Crystal record: Rb2MoH4Br2 (I4/mmm)

Rb2MoH4Br2 was built from Cs2MoCl4Br2 (I4/mmm; itself a constructed crystal) by replacing Cs by Rb, then replacing Cl by H.

How was it computed?
Our DFT code relaxed the cell in r2SCAN, with our DFT code's soft PAW datasets, plane waves to 500 eV, Gaussian smearing of 0.1 eV. A copy was also relaxed with PBEsol (our DFT code).

Computing times, on virtual CPUs of a shared AMD EPYC server
Method | k-points | One run
r2SCAN (our DFT code) | 7×7×7 | 58 s on 1 CPU
PBEsol (our DFT code) | 7×7×7 | 38 s on 1 CPU
r2SCAN+rVV10 (our DFT code) | 7×7×7 | 45 s on 1 CPU
HSE06 (VASP) | 4×4×4 | not given
One run is the wall time to compute the 9-atom cell from scratch, at fixed geometry with those k-points, plus any analysis of its bands, orbitals and charges, which differs between methods.

A machine-learned potential finds that this structure, once disturbed, distorts and gains at least 108 meV per atom. The formation energy's elemental references include the Br2 molecule. The density of states is a broadened average over interpolated bands, and can be 20% or more from the value at the Fermi level itself. Bulk Rb2MoH4Br2 was computed with parallel spins. At its relaxed geometry under PBEsol, the lower of two antiparallel starts ends within 15 meV per magnetic atom, so the true order is left open.

Where are the atoms?
The crystal is tetragonal (I4/mmm). Its primitive cell in POSCAR format:
Rb2MoH4Br2
1.0
-3.4477 3.4477 4.3048
3.4477 -3.4477 4.3048
3.4477 3.4477 -4.3048
H Br Mo Rb
4 2 1 2
Direct
0.1882 0.1882 0.3764
0.8118 0.8118 0.6236
0.1882 0.8118 0
0.8118 0.1882 0
0.2903 0.2903 0
0.7097 0.7097 0
0 0 0
0.75 0.25 0.5
0.25 0.75 0.5

What does the calculation predict?
Property | Method and value
Formation energy (eV/atom) | r2SCAN gives −0.426, PBEsol gives −0.300
Spin moment per atom (μB) | r2SCAN gives 0.22, PBEsol gives 0.22
Volume per atom (Å³) | r2SCAN gives 22.74, PBEsol gives 21.50
Density of states at E_F (states/eV per atom) | r2SCAN gives 0.61, PBEsol gives 0.59

It has no band gap in r2SCAN, and the states at the Fermi level are mainly Mo d. BEEF-vdW in the program VASP disagrees on the volume per atom, giving 24.60 Å³. The hybrid HISS in our DFT code has no result, as its electronic state failed the program's own checks. The hybrid HSE06 in our DFT code has no result, as its electronic state failed the program's own checks.

What is known of its stability?
At 0 K, r2SCAN finds it unstable, with imaginary vibration at the zone centre (down to 1091i cm⁻¹).